Relaxed structures from a DFT study of an N vacancy near the interface of Si3N4 on the polar faces of Al0.25Ga0.75N

They can include metastable forms and reference structures, such as a clean host or a free molecule. Learned potentials proposed many of the starting structures, and made any amorphous part.

A periodic cell (Al20Ga55H21N145Si50, net moment 1 μB), relaxed in r2SCAN:
291
Lattice="11.4786 0 0 -0.4415 11.4701 0 -0.3003 -0.2072 23.7841" pbc="T T T"
H 7.267 10.414 0.078
N 10.22 1.219 0.506
N 0.048 6.648 0.528
N 9.174 4.443 0.69
N 6.077 5.047 0.743
N 7.027 2.011 0.804
N 10.594 9.714 0.848
N 3.848 2.727 0.881
N 0.743 3.549 0.89
N 3.105 5.821 0.948
N 8.318 7.407 0.927
N 5.257 8.075 0.946
N 1.675 0.446 1.016
N 2.145 8.935 0.976
N 4.42 11.178 1.002
N 7.504 10.461 1.057
Ga 8.77 2.538 1.277
Ga 1.834 7.146 1.336
Ga 10.168 7.891 1.335
Al 0.431 1.693 1.4
Ga 5.712 3.211 1.421
Ga 10.959 4.925 1.42
Ga 7.829 5.61 1.438
Al 0.913 10.178 1.438
Al 9.289 10.985 1.351
Ga 3.383 0.914 1.55
Ga 2.584 4.133 1.485
Al 4.757 6.305 1.458
Ga 3.858 9.345 1.541
Ga 6.613 0.336 1.555
Ga 6.993 8.666 1.563
N 0.364 1.783 3.308
N 8.806 2.543 3.278
N 10.967 4.873 3.328
N 10.118 7.866 3.299
N 9.244 10.963 3.264
N 5.679 3.344 3.375
N 2.588 4.073 3.428
N 7.829 5.571 3.364
N 4.835 6.35 3.383
N 1.745 7.108 3.408
N 0.855 10.125 3.384
N 6.574 0.249 3.472
N 3.505 0.984 3.471
N 6.969 8.638 3.473
N 3.938 9.351 3.493
Al 3.046 5.852 3.936
Ga 10.565 9.672 3.95
Ga 1.685 0.467 3.958
Ga 10.11 1.264 3.968
Ga 7.022 2.057 3.984
Ga 3.917 2.784 4.02
Ga 0.81 3.546 3.978
Ga 9.211 4.318 3.959
Al 6.096 5.084 3.981
Ga -0.013 6.635 3.999
Ga 8.351 7.365 3.976
Al 5.234 8.102 4.033
Al 2.149 8.875 3.96
Ga 7.487 10.45 4.009
Ga 4.371 11.16 4.071
N 1.701 0.483 5.929
N 10.104 1.244 5.921
N 7.002 1.986 5.944
N 0.781 3.562 5.935
N 9.259 4.317 5.911
N 6.12 5.058 5.867
N 3.013 5.855 5.865
N 8.348 7.372 5.916
N 5.212 8.139 5.916
N 2.172 8.869 5.898
N 10.539 9.666 5.905
N 3.91 2.774 5.96
N -0.029 6.573 5.956
N 7.439 10.469 5.956
N 4.386 11.151 6.023
Al 6.562 0.23 6.546
Ga 8.776 2.521 6.532
Ga 2.575 4.069 6.528
Al 10.988 4.819 6.524
Ga 7.884 5.576 6.499
Ga 4.785 6.332 6.516
Al 1.728 7.115 6.474
Ga 10.12 7.888 6.535
Ga 6.994 8.654 6.51
Al 3.9 9.38 6.512
Ga 0.844 10.155 6.542
Ga 3.465 0.981 6.571
Ga 0.394 1.756 6.57
Ga 5.68 3.282 6.552
Ga 9.226 10.929 6.562
N 10.99 4.795 8.421
N 7.833 5.566 8.437
N 1.726 7.102 8.371
N 3.93 9.342 8.411
N 6.55 0.227 8.452
N 3.43 1.012 8.537
N 0.423 1.707 8.543
N 8.767 2.513 8.476
N 5.639 3.296 8.51
N 2.61 4.011 8.49
N 4.835 6.322 8.475
N 10.107 7.921 8.479
N 6.961 8.636 8.453
N 0.852 10.2 8.525
N 9.221 10.923 8.515
Ga 9.2 4.325 9.032
Al 6.115 5.046 9.047
Ga -0.041 6.609 9.005
Ga 8.32 7.369 9.019
Al 5.235 8.102 9.001
Ga 10.096 1.242 9.114
Ga 6.989 2.007 9.095
Al 3.902 2.765 9.095
Ga 0.839 3.523 9.125
Ga 3.025 5.823 9.062
Ga 2.159 8.864 9.083
Ga 7.436 10.416 9.088
Ga 4.319 11.147 9.055
Al 1.728 0.459 9.163
Ga 10.571 9.697 9.186
N 6.131 5.015 10.941
N -0.038 6.637 10.927
N 8.341 7.385 10.931
N 5.228 8.1 10.879
N 3.904 2.77 10.996
N 9.184 4.319 10.957
N 2.965 5.843 11.008
N 4.273 11.064 11.004
N 1.7 0.453 11.095
N 10.073 1.292 11.061
N 7.041 1.986 11.075
N 0.803 3.488 11.129
N 2.186 8.8 11.052
N 7.433 10.417 11.056
N 10.57 9.752 11.216
Ga 10.958 4.866 11.514
Ga 4.783 6.304 11.509
Al 3.94 9.275 11.546
Ga 6.469 0.172 11.596
Al 0.356 1.694 11.647
Al 8.792 2.579 11.568
Ga 5.672 3.243 11.594
Ga 7.857 5.629 11.589
Al 1.652 7.061 11.608
Ga 10.094 7.902 11.6
Ga 6.983 8.602 11.56
Ga 3.485 0.977 11.705
Ga 2.585 4.059 11.73
Ga 9.139 11.019 11.742
Ga 0.962 10.111 11.844
H 0.243 1.44 13.225
H 3.739 1.158 13.286
N 6.095 0.046 13.442
N 8.975 2.935 13.372
N 10.779 5.192 13.447
N 4.985 6.161 13.405
N 8.057 5.768 13.519
N 1.364 7.118 13.469
N 9.973 7.811 13.497
N 6.979 8.308 13.457
N 4.095 8.73 13.461
N 2.904 4.255 13.609
N 5.561 3.186 13.725
N 9.013 -0.008 13.817
H -0.034 4.516 13.849
N 1.654 9.784 13.789
H 6.523 3.477 13.938
Si 9.141 4.559 13.928
H 4.238 9.674 13.853
Si 8.375 7.424 14.019
Si 5.479 7.662 14.045
Si 4.501 4.691 14.101
Si -0.23 6.829 14.094
H 0.402 2.564 14.233
Si 2.446 8.253 14.165
H 9.315 10.953 14.343
Si 5.633 1.412 14.433
Si 8.861 1.717 14.548
Si 6.952 11.223 14.507
N 0.518 3.299 14.947
N 7.276 1.442 15.145
Si 2.112 3.866 15.071
Si 0.99 10.514 15.109
N 1.601 0.725 15.414
N 10.75 10.585 15.485
N 9.187 4.258 15.591
N 3.029 7.624 15.687
N 8.429 7.889 15.729
N 4.68 0.593 15.779
N 10.103 1.761 15.774
N 3.317 2.835 15.78
N 4.542 5.028 15.793
N -0.425 6.766 15.845
N 5.679 7.792 15.771
N 6.603 10.299 15.888
Si 10.611 3.393 15.997
Si -0.067 0.735 16.101
Si 3.055 1.241 16.148
H 9.037 5.037 16.219
N 1.81 5.173 16.19
Si 3.228 6.042 16.346
Si 7.028 8.667 16.337
H 6.474 2.475 16.688
Si 9.78 7.563 16.724
N 1.324 9.734 16.685
Si 4.417 3.655 16.815
Si 4.337 8.032 16.775
Si 5.209 10.97 16.77
Si 0.41 5.703 17.004
Si -0.32 10.104 17.101
N 4.132 9.665 17.292
N 5.785 2.773 17.389
N 11.04 4.153 17.441
H 6.8 6.076 17.658
N 10.234 8.902 17.735
N -0.079 0.243 17.83
N 2.608 1.291 17.805
N 3.936 6.661 17.829
N 9.4 6.416 17.928
Si 2.504 9.599 17.881
H 1.767 0.752 18.018
H 8.99 2.048 18.139
N 6.971 8.86 18.056
N 6.508 0.215 18.2
N 3.506 4.023 18.223
N 0.57 6.692 18.423
Si 7.921 6.001 18.614
Si 5.956 1.764 18.781
Si 2.791 2.614 18.849
Si 7.226 10.446 18.81
N 9.665 2.156 18.898
Si 10.023 3.855 18.874
N 8.344 4.43 19.149
Si 3.967 5.474 19.158
Si 10.564 6.475 19.239
Si 10.378 0.648 19.264
N 2.133 8.649 19.273
N 8.896 10.7 19.297
Si 10.038 9.284 19.405
Si 6.415 8.092 19.611
N 4.236 1.927 19.741
Si 1.612 7.124 19.797
N 1.489 2.947 19.932
N 5.404 4.699 19.948
N 10.916 4.889 19.913
Si 1.729 10.206 19.983
N 2.464 5.651 20.07
N 7.487 6.845 20.07
N 6.602 2.457 20.22
N 9.889 7.777 20.154
N 4.878 7.894 20.22
N 6.577 9.82 20.249
N -0.019 9.955 20.162
Si 7.132 4.111 20.288
N 3.621 10.468 20.297
N 2.094 0.376 20.521
Si 1.104 4.569 20.477
Si 5.037 3.166 20.677
Si 3.756 0.562 20.761
Si 4.881 9.462 20.81
H -0.348 10.658 20.829
N 10.936 0.952 21.006
Si 1.077 1.595 21.017
Si 8.689 7.364 21.308
H 0.265 8.214 21.323
N 0.704 7.296 21.364
Si 7.259 10.091 21.839
N 7.323 4.361 22.028
N 8.345 0.269 22.1
N 4.506 3.521 22.246
N 0.745 4.798 22.183
N 9.541 6.024 22.192
N 8.196 8.731 22.16
H 5.321 6.082 22.293
N 4.12 0.887 22.379
Si 9.785 1.259 22.426
N 10.086 3.035 22.412
N 5.496 10.077 22.376
H 7.561 0.801 22.499
N 1.639 2.271 22.497
Si -0.16 6.237 22.508
Si 8.945 4.418 22.704
Si 5.715 4.753 22.78
H 3.024 9.855 22.772
Si 3.397 2.35 22.972
Si 0.35 3.358 22.964
Si 4.105 10.816 23.084
H 10.288 9.496 23.609
H 7.957 7.367 23.701
H 4.961 7.936 23.711

A periodic cell (Al20Ga55H21N145Si50, charge +3), relaxed in HSE06:
291
Lattice="11.4786 0 0 -0.4415 11.4701 0 -0.3003 -0.2072 23.7841" pbc="T T T"
H 7.282 10.387 0.131
N 10.254 1.222 0.497
N 0.088 6.652 0.528
N 6.806 1.712 0.587
N 9.166 4.398 0.653
N 6.113 4.995 0.743
N 2.208 8.95 0.833
N 3.857 2.739 0.861
N 0.781 3.566 0.869
N 3.139 5.827 0.914
N 8.36 7.354 0.912
N 5.311 8.065 0.909
N 10.643 9.695 0.851
N 4.52 11.226 0.932
N 1.708 0.449 0.991
Ga 8.774 2.443 1.147
N 7.58 10.408 1.097
Al 0.469 1.707 1.389
Ga 5.677 3.165 1.4
Ga 10.963 4.884 1.409
Ga 7.852 5.567 1.449
Ga 1.849 7.088 1.378
Ga 10.192 7.879 1.351
Ga 3.989 9.415 1.445
Al 0.908 10.218 1.442
Al 9.351 10.967 1.382
Ga 3.421 0.912 1.51
Ga 2.603 4.14 1.486
Al 4.786 6.287 1.461
Ga 7.063 8.609 1.578
Ga 6.691 0.158 1.792
N 8.751 2.489 3.154
N 0.372 1.77 3.288
N 5.703 3.299 3.329
N 10.966 4.849 3.309
N 10.126 7.846 3.298
N 0.899 10.087 3.34
N 9.272 10.932 3.28
N 3.52 0.967 3.437
N 2.6 4.071 3.415
N 7.836 5.544 3.357
N 4.844 6.332 3.366
N 1.759 7.12 3.359
N 3.938 9.343 3.39
N 6.984 8.609 3.474
N 6.599 0.206 3.611
Ga 1.7 0.455 3.948
Ga 10.108 1.249 3.943
Ga 9.204 4.273 3.926
Al 3.058 5.842 3.945
Ga 7.024 2.047 4.033
Ga 3.919 2.766 4.015
Ga 0.819 3.532 3.978
Al 6.101 5.058 3.972
Ga -0.012 6.613 3.997
Ga 8.361 7.329 3.997
Al 5.235 8.088 4.018
Al 2.176 8.863 3.995
Ga 10.597 9.642 3.961
Ga 7.54 10.387 4.081
Ga 4.341 11.135 4.102
N 6.102 5.036 5.849
N 1.692 0.461 5.908
N 10.089 1.232 5.889
N 3.9 2.756 5.942
N 0.775 3.544 5.92
N 9.247 4.282 5.873
N 2.998 5.847 5.855
N -0.03 6.558 5.937
N 8.34 7.348 5.921
N 5.194 8.131 5.894
N 2.174 8.851 5.896
N 10.548 9.646 5.9
N 6.992 1.974 5.957
N 7.444 10.434 5.992
N 4.364 11.125 6.028
Ga 8.772 2.499 6.545
Ga 2.564 4.054 6.527
Al 10.976 4.799 6.511
Ga 7.871 5.545 6.492
Ga 4.773 6.322 6.515
Al 1.718 7.097 6.495
Ga 10.114 7.869 6.545
Ga 6.976 8.621 6.533
Al 3.893 9.356 6.545
Al 6.551 0.204 6.556
Ga 3.446 0.968 6.583
Ga 0.38 1.737 6.563
Ga 5.661 3.27 6.565
Ga 0.841 10.143 6.564
Ga 9.233 10.915 6.573
N 10.965 4.784 8.404
N 7.804 5.545 8.422
N 1.699 7.091 8.382
N 3.9 9.322 8.428
N 6.52 0.206 8.45
N 3.403 0.997 8.538
N 0.397 1.689 8.531
N 8.742 2.493 8.473
N 5.609 3.281 8.507
N 2.586 3.999 8.48
N 4.806 6.312 8.47
N 10.081 7.905 8.481
N 6.924 8.613 8.463
N 0.831 10.186 8.535
N 9.202 10.909 8.512
Ga 9.175 4.309 9.019
Al 6.084 5.032 9.046
Ga -0.069 6.593 9.017
Ga 8.29 7.349 9.018
Al 5.199 8.085 9.029
Ga 10.072 1.226 9.122
Ga 6.958 1.987 9.092
Al 3.872 2.753 9.099
Ga 0.81 3.508 9.114
Ga 2.997 5.807 9.068
Ga 2.13 8.848 9.11
Ga 7.413 10.397 9.085
Ga 4.291 11.129 9.061
Al 1.698 0.448 9.177
Ga 10.541 9.684 9.198
N 9.146 4.311 10.935
N 6.082 5.003 10.936
N -0.076 6.627 10.943
N 8.291 7.376 10.927
N 5.165 8.09 10.915
N 3.864 2.754 11.001
N 2.923 5.822 11.013
N 7.399 10.396 11.044
N 4.225 11.042 11.008
N 1.667 0.445 11.124
N 10.031 1.282 11.061
N 6.991 1.962 11.061
N 0.762 3.48 11.107
N 2.132 8.788 11.086
N 10.519 9.743 11.218
Al 8.739 2.572 11.542
Ga 10.912 4.847 11.505
Ga 4.737 6.281 11.517
Ga 6.438 0.142 11.586
Al 0.309 1.698 11.648
Ga 5.638 3.229 11.6
Ga 7.814 5.611 11.561
Al 1.618 7.037 11.625
Ga 10.04 7.894 11.592
Ga 6.934 8.593 11.56
Al 3.878 9.264 11.576
Ga 3.463 0.966 11.681
Ga 2.536 4.036 11.725
Ga 9.088 11.014 11.763
Ga 0.89 10.1 11.858
H 0.192 1.488 13.229
H 3.878 1.182 13.324
N 8.849 2.954 13.335
N 6.029 -0.072 13.415
N 10.716 5.17 13.44
N 4.897 6.134 13.425
N 7.984 5.758 13.483
N 1.329 7.063 13.515
N 9.901 7.791 13.492
N 6.89 8.287 13.461
N 2.846 4.199 13.611
N 3.971 8.674 13.574
N 5.496 3.163 13.703
N 8.949 -0.017 13.791
N 1.499 9.745 13.833
H 6.457 3.42 13.947
H -0.102 4.502 13.855
Si 9.059 4.553 13.904
H 4.148 9.626 13.933
Si 8.292 7.392 13.99
Si 5.406 7.628 14.045
Si 4.442 4.639 14.085
Si -0.305 6.805 14.061
H 0.326 2.607 14.228
Si 2.301 8.278 14.192
Si 5.491 1.317 14.349
H 9.259 10.995 14.369
Si 8.744 1.72 14.489
Si 6.892 11.202 14.485
N 0.465 3.286 14.991
N 7.156 1.411 15.071
Si 2.078 3.808 15.078
Si 0.812 10.469 15.161
N 1.586 0.667 15.368
N 10.63 10.653 15.536
N 9.121 4.307 15.575
N 9.995 1.803 15.652
N 8.314 7.812 15.707
N 4.626 0.484 15.767
N 3.272 2.768 15.794
N 4.495 4.989 15.789
N -0.457 6.796 15.823
N 5.563 7.798 15.779
N 6.568 10.291 15.892
Si -0.125 0.822 15.972
Si 10.498 3.387 15.982
N 2.762 7.705 16.049
Si 3.015 1.149 16.144
H 8.954 5.096 16.178
N 1.795 5.152 16.192
Si 6.968 8.669 16.318
Si 3.239 5.941 16.464
H 6.469 2.44 16.653
Si 9.716 7.646 16.656
Si 4.398 3.577 16.785
N 1.164 9.718 16.759
Si 5.204 10.97 16.795
Si 0.336 5.65 16.898
Si 4.328 8.034 16.873
Si -0.36 10.362 17.348
N 5.791 2.763 17.358
N 10.99 4.18 17.412
Si 1.63 8.301 17.463
N 10.087 9 17.601
N 4.308 9.602 17.567
N -0.083 0.615 17.657
N 2.719 1.211 17.821
H 6.851 6.152 17.794
N 9.449 6.522 17.946
N 4.03 6.6 17.891
N 7.016 8.93 18.06
N 6.475 0.245 18.208
H 2.188 0.464 18.246
N 3.5 3.972 18.204
N 0.71 6.915 18.228
Si 8.009 6.085 18.706
Si 7.253 10.576 18.746
Si 5.931 1.791 18.765
Si 2.799 2.534 18.873
Si 10.114 3.913 18.904
N 9.852 2.248 19.145
Si 4.01 5.344 19.131
N 2.303 8.547 19.085
Si 10.66 6.681 19.157
Si 3.807 9.318 19.199
Si 9.894 9.421 19.247
N 8.856 10.876 19.165
Si 10.635 0.612 19.25
N 8.443 4.527 19.258
N -0.248 10.434 19.321
Si 6.577 8.26 19.603
N 4.293 1.951 19.749
H 8.998 2.181 19.692
N -0.382 5.12 19.776
H 0.623 10.529 19.845
N 1.522 2.984 19.945
Si 1.765 7.164 19.943
N 5.45 4.708 19.958
N 2.542 5.67 20.077
N 6.665 2.467 20.208
N 7.569 7.005 20.154
N 10.047 7.964 20.154
N 4.931 8.328 20.155
Si 7.172 4.13 20.289
N 6.85 9.891 20.323
N 4.055 10.628 20.255
N 2.152 0.376 20.473
Si 1.164 4.594 20.452
Si 5.086 3.157 20.697
Si 3.721 0.541 20.761
Si 1.197 1.561 21.045
Si 5.276 9.835 21.046
N 11.086 0.947 21.131
Si 8.85 7.502 21.326
H 0.371 8.309 21.349
N 0.833 7.407 21.426
H 7.795 1.045 21.617
Si 7.629 10.281 21.853
N 8.545 0.457 21.984
N 7.371 4.389 22.02
N 0.804 4.858 22.151
N 9.619 6.091 22.163
N 8.442 8.876 22.231
N 4.57 3.581 22.254
H 5.408 6.133 22.341
N 4.23 0.988 22.352
Si 9.98 1.335 22.397
N 10.177 3.119 22.404
N 1.727 2.348 22.5
Si -0.104 6.264 22.512
N 5.863 10.507 22.483
Si 9.003 4.459 22.676
Si 5.774 4.774 22.78
Si 3.416 2.431 22.943
Si 0.425 3.412 22.938
Si 5.439 0.301 23.342
H 1.918 8.738 23.597
H 10.277 9.488 23.614
H 8.007 7.29 23.69
H 5.053 7.855 23.675

A periodic cell (Al20Ga55H21N145Si50, charge +2, net moment 1 μB), relaxed in HSE06:
291
Lattice="11.4786 0 0 -0.4415 11.4701 0 -0.3003 -0.2072 23.7841" pbc="T T T"
H 7.234 10.344 0.106
N 10.209 1.171 0.436
N 0.056 6.618 0.526
N 6.774 1.672 0.563
N 9.143 4.353 0.666
N 6.076 4.95 0.741
N 3.809 2.721 0.825
N 0.751 3.525 0.843
N 2.175 8.923 0.819
N 10.607 9.657 0.833
N 3.111 5.805 0.926
N 8.327 7.322 0.914
N 5.28 8.036 0.909
N 4.465 11.198 0.918
N 1.668 0.418 0.967
Ga 8.725 2.405 1.126
N 7.531 10.379 1.072
Ga 10.165 7.837 1.342
Al 9.308 10.927 1.347
Al 0.428 1.675 1.36
Ga 5.642 3.122 1.378
Ga 10.945 4.857 1.399
Ga 7.821 5.53 1.44
Ga 1.815 7.066 1.363
Ga 3.953 9.384 1.436
Al 0.877 10.187 1.429
Ga 3.381 0.893 1.487
Ga 2.569 4.116 1.474
Al 4.763 6.257 1.457
Ga 7.031 8.579 1.572
Ga 6.644 0.14 1.761
N 8.734 2.466 3.143
N 0.35 1.75 3.268
N 5.683 3.276 3.315
N 10.955 4.83 3.302
N 10.11 7.826 3.294
N 0.881 10.071 3.331
N 9.25 10.913 3.254
N 3.498 0.953 3.418
N 2.581 4.051 3.407
N 7.82 5.523 3.353
N 4.831 6.314 3.365
N 1.743 7.107 3.355
N 3.921 9.326 3.386
N 6.968 8.591 3.47
N 6.578 0.188 3.587
Ga 1.682 0.44 3.94
Ga 10.09 1.229 3.93
Ga 9.193 4.254 3.919
Al 3.043 5.827 3.935
Ga 10.578 9.626 3.95
Ga 7.007 2.026 4.021
Ga 3.903 2.749 4.009
Ga 0.803 3.512 3.972
Al 6.087 5.037 3.967
Ga -0.024 6.596 3.993
Ga 8.347 7.311 3.993
Al 5.221 8.072 4.016
Al 2.161 8.848 3.991
Ga 7.52 10.374 4.067
Ga 4.322 11.122 4.093
N 6.103 5.028 5.847
N 3 5.841 5.849
N 1.692 0.459 5.902
N 10.088 1.226 5.881
N 6.992 1.968 5.949
N 3.901 2.751 5.938
N 0.776 3.539 5.917
N 9.249 4.277 5.869
N -0.029 6.552 5.935
N 8.34 7.342 5.918
N 5.195 8.126 5.893
N 2.174 8.848 5.893
N 10.546 9.643 5.892
N 7.442 10.432 5.983
N 4.363 11.123 6.021
Ga 8.772 2.496 6.545
Ga 2.567 4.052 6.532
Al 10.979 4.796 6.516
Ga 7.874 5.54 6.495
Ga 4.775 6.316 6.519
Al 1.722 7.093 6.494
Ga 10.117 7.865 6.544
Ga 6.979 8.619 6.534
Al 3.896 9.355 6.546
Al 6.552 0.202 6.558
Ga 3.448 0.966 6.588
Ga 0.381 1.735 6.565
Ga 5.662 3.264 6.569
Ga 0.841 10.14 6.562
Ga 9.232 10.912 6.572
N 10.983 4.793 8.411
N 7.824 5.552 8.427
N 1.72 7.099 8.38
N 3.921 9.331 8.429
N 6.535 0.217 8.454
N 3.42 1.007 8.543
N 0.413 1.703 8.532
N 8.757 2.503 8.474
N 5.626 3.288 8.512
N 2.606 4.011 8.485
N 4.825 6.319 8.474
N 10.101 7.913 8.479
N 6.944 8.622 8.466
N 0.847 10.195 8.531
N 9.217 10.92 8.513
Ga 9.194 4.317 9.036
Ga -0.044 6.605 9.029
Ga 8.313 7.357 9.027
Al 5.22 8.093 9.04
Ga 10.089 1.239 9.129
Ga 6.976 1.999 9.11
Al 3.889 2.766 9.119
Ga 0.835 3.522 9.131
Al 6.104 5.04 9.059
Ga 3.016 5.82 9.089
Ga 2.151 8.857 9.117
Ga 7.428 10.409 9.095
Ga 4.308 11.137 9.08
Al 1.714 0.46 9.183
Ga 10.56 9.693 9.203
N 6.12 5.018 10.947
N 8.333 7.394 10.935
N 5.207 8.104 10.923
N 3.891 2.782 11.019
N 9.182 4.329 10.954
N 2.957 5.855 11.033
N -0.031 6.653 10.952
N 4.26 11.06 11.025
N 1.688 0.469 11.116
N 10.062 1.306 11.069
N 7.024 1.987 11.08
N 0.808 3.511 11.125
N 2.17 8.813 11.078
N 7.426 10.422 11.056
N 10.552 9.764 11.22
Ga 10.954 4.877 11.523
Ga 4.775 6.296 11.543
Ga 6.464 0.17 11.614
Al 8.775 2.594 11.576
Ga 5.663 3.251 11.632
Ga 7.849 5.636 11.587
Ga 10.086 7.911 11.616
Ga 6.976 8.612 11.573
Al 3.915 9.275 11.605
Ga 3.482 0.984 11.707
Al 0.345 1.728 11.659
Al 1.658 7.081 11.672
Ga 2.586 4.078 11.777
Ga 9.123 11.036 11.76
Ga 0.938 10.123 11.864
H 0.22 1.559 13.24
H 3.827 1.183 13.313
N 8.914 2.978 13.376
N 10.772 5.213 13.447
N 5.001 6.157 13.437
N 6.081 0.009 13.453
N 8.048 5.798 13.504
N 1.371 7.164 13.546
N 9.966 7.83 13.515
N 6.963 8.332 13.473
N 4.038 8.712 13.56
N 5.549 3.189 13.735
N 2.918 4.329 13.659
N 8.983 0.031 13.827
N 1.578 9.843 13.801
H -0.041 4.553 13.867
Si 9.125 4.593 13.925
H 4.228 9.653 13.937
H 6.519 3.442 13.953
Si 8.364 7.437 14.02
Si 5.471 7.66 14.043
Si -0.236 6.848 14.105
Si 4.517 4.722 14.181
H 0.448 2.705 14.289
Si 2.368 8.347 14.308
Si 5.557 1.376 14.41
H 9.298 11.02 14.368
Si 8.811 1.756 14.545
Si 6.93 11.228 14.537
N 0.551 3.42 15.02
N 7.227 1.437 15.147
Si 2.168 3.948 15.135
Si 0.883 10.627 15.072
N 1.518 0.834 15.345
N 10.656 10.691 15.471
N 9.182 4.342 15.595
N 10.069 1.871 15.747
N 3.377 2.782 15.696
N 8.416 7.876 15.739
N 4.636 0.536 15.786
N 5.666 7.721 15.761
N 4.651 4.944 15.907
N -0.399 6.777 15.856
N 6.581 10.282 15.916
Si 10.597 3.484 16.008
N 2.787 8.009 16.008
Si -0.118 0.841 16.076
Si 3.004 1.217 16.106
H 9.029 5.138 16.196
N 1.948 5.233 16.334
Si 7.001 8.646 16.323
H 6.603 2.252 16.663
Si 4.596 3.438 16.718
Si 9.794 7.586 16.714
N 1.24 10.02 16.697
Si 4.35 7.949 16.762
Si 5.146 10.903 16.803
Si 0.468 5.745 17.008
Si 3.448 5.414 17.109
Si -0.402 10.225 17.094
N 5.943 2.652 17.355
Si 2.443 9.138 17.398
N 4.164 9.597 17.364
N 11.045 4.213 17.465
H 6.817 6.1 17.717
N 10.233 8.943 17.704
N -0.167 0.346 17.795
N 2.577 1.316 17.758
N 9.423 6.454 17.939
N 4.105 6.717 18.011
H 1.855 0.679 18.07
N 3.635 3.964 18.074
N 6.963 8.837 18.064
H 8.979 2.146 18.175
N 6.483 0.177 18.256
N 0.593 6.721 18.433
Si 7.965 6.034 18.638
Si 5.973 1.747 18.799
Si 2.841 2.641 18.764
Si 7.207 10.444 18.788
N 9.647 2.215 18.942
Si 10.074 3.9 18.906
N 2.053 8.785 19.086
Si 10.367 0.686 19.233
N 8.402 4.497 19.229
Si 10.586 6.502 19.239
N 8.859 10.727 19.27
Si 10.026 9.325 19.37
Si 6.505 8.115 19.605
N 4.265 1.957 19.693
Si 4.276 6.265 19.728
Si 1.589 7.275 19.753
N 1.615 3.05 19.911
N 10.998 4.939 19.935
N 5.441 4.887 20.06
N 2.577 5.877 20.124
N 7.526 6.875 20.116
N 9.912 7.81 20.143
N -0.086 10.044 20.092
N 6.564 2.566 20.206
Si 7.153 4.19 20.324
N 4.945 7.848 20.333
N 6.604 9.754 20.277
Si 1.718 10.057 20.3
N 2.154 0.378 20.428
N 3.695 10.44 20.384
Si 1.223 4.674 20.47
Si 4.985 3.297 20.593
Si 3.801 0.549 20.734
H -0.409 10.711 20.79
N 11.003 1.034 20.947
Si 1.158 1.631 20.917
Si 4.957 9.551 20.933
Si 8.747 7.409 21.319
H 0.177 8.244 21.33
N 0.689 7.365 21.372
H 7.75 0.964 21.495
Si 7.4 10.164 21.813
N 8.451 0.353 21.923
N 7.342 4.374 22.059
N 4.472 3.614 22.197
N 0.821 4.838 22.181
N 9.565 6.04 22.204
N 8.281 8.789 22.188
N 4.193 1.004 22.337
Si 9.871 1.302 22.339
N 1.662 2.288 22.435
N 10.126 3.071 22.39
H 5.391 6.138 22.414
N 5.683 10.357 22.401
Si -0.14 6.242 22.483
Si 8.966 4.428 22.694
Si 5.729 4.75 22.772
Si 3.374 2.433 22.904
Si 0.384 3.378 22.91
Si 5.361 0.194 23.279
H 1.886 8.727 23.581
H 10.261 9.44 23.596
H 7.973 7.27 23.692
H 5.032 7.839 23.676
